Relaxed crystal structures

La6ZnSi2 (Immm), relaxed in r2SCAN:
{"group": "Immm", "cell": {"a": 10.034, "b": 10.367, "c": 10.523}, "sites": [["La", "8l", 0, 0.199, 0.2503], ["La", "8m", 0.2914, 0, 0.3275], ["La", "8n", 0.2624, 0.1725, 0], ["Zn", "2a", 0, 0, 0], ["Zn", "2c", 0.5, 0.5, 0], ["Si", "4g", 0, 0.3667, 0], ["Si", "4j", 0.5, 0, 0.113]]}

Sr4ZnSi3 (Pmm2), relaxed in r2SCAN:
{"group": "Pmm2", "cell": {"a": 4.201, "b": 4.71, "c": 11.644}, "sites": [["Sr", "1a", 0, 0, 0], ["Sr", "1b", 0, 0.5, 0.4901], ["Sr", "1c", 0.5, 0, 0.2736], ["Sr", "1d", 0.5, 0.5, 0.7738], ["Zn", "1a", 0, 0, 0.6842], ["Si", "1b", 0, 0.5, 0.1962], ["Si", "1c", 0.5, 0, 0.5662], ["Si", "1d", 0.5, 0.5, 0.075]]}

Ba2Zn6Si3 (P-62m), relaxed in r2SCAN:
{"group": "P-62m", "cell": {"a": 7.846, "c": 4.283}, "sites": [["Ba", "2c", "1/3", "2/3", 0], ["Zn", "3f", 0.1844, 0, 0], ["Zn", "3g", 0.7057, 0, 0.5], ["Si", "3g", 0.3468, 0, 0.5]]}

Ce3Zn4Si4 (Immm), relaxed in r2SCAN:
{"group": "Immm", "cell": {"a": 4.229, "b": 4.184, "c": 24.596}, "sites": [["Ce", "2a", 0, 0, 0], ["Ce", "4j", 0.5, 0, 0.3541], ["Zn", "4i", 0, 0, 0.2499], ["Zn", "4j", 0.5, 0, 0.095], ["Si", "4i", 0, 0, 0.452], ["Si", "4j", 0.5, 0, 0.1923]]}

Nd3Zn4Si4 (Immm), relaxed in r2SCAN:
{"group": "Immm", "cell": {"a": 4.2, "b": 4.155, "c": 24.576}, "sites": [["Nd", "2a", 0, 0, 0], ["Nd", "4j", 0.5, 0, 0.355], ["Zn", "4i", 0, 0, 0.2498], ["Zn", "4j", 0.5, 0, 0.0949], ["Si", "4i", 0, 0, 0.4521], ["Si", "4j", 0.5, 0, 0.1917]]}

Pr2Zn6Si3 (P-62m), relaxed in r2SCAN:
{"group": "P-62m", "cell": {"a": 7.518, "c": 4.083}, "sites": [["Pr", "2c", "1/3", "2/3", 0], ["Zn", "3f", 0.1901, 0, 0], ["Zn", "3g", 0.7018, 0, 0.5], ["Si", "3g", 0.3712, 0, 0.5]]}

La2Zn6Si3 (P-62m), relaxed in r2SCAN:
{"group": "P-62m", "cell": {"a": 7.572, "c": 4.111}, "sites": [["La", "2c", "1/3", "2/3", 0], ["Zn", "3f", 0.1895, 0, 0], ["Zn", "3g", 0.703, 0, 0.5], ["Si", "3g", 0.3701, 0, 0.5]]}

Ca2Zn6Si3 (P-62m), relaxed in r2SCAN:
{"group": "P-62m", "cell": {"a": 7.458, "c": 4.103}, "sites": [["Ca", "2c", "1/3", "2/3", 0], ["Zn", "3f", 0.1919, 0, 0], ["Zn", "3g", 0.6963, 0, 0.5], ["Si", "3g", 0.3642, 0, 0.5]]}

Nd3Zn4Si4 (Immm), relaxed in revTPSS:
{"group": "Immm", "cell": {"a": 4.11, "b": 4.133, "c": 24.54}, "sites": [["Nd", "2a", 0, 0, 0], ["Nd", "4j", 0.5, 0, 0.3541], ["Zn", "4i", 0, 0, 0.25], ["Zn", "4j", 0.5, 0, 0.0949], ["Si", "4i", 0, 0, 0.452], ["Si", "4j", 0.5, 0, 0.1913]]}
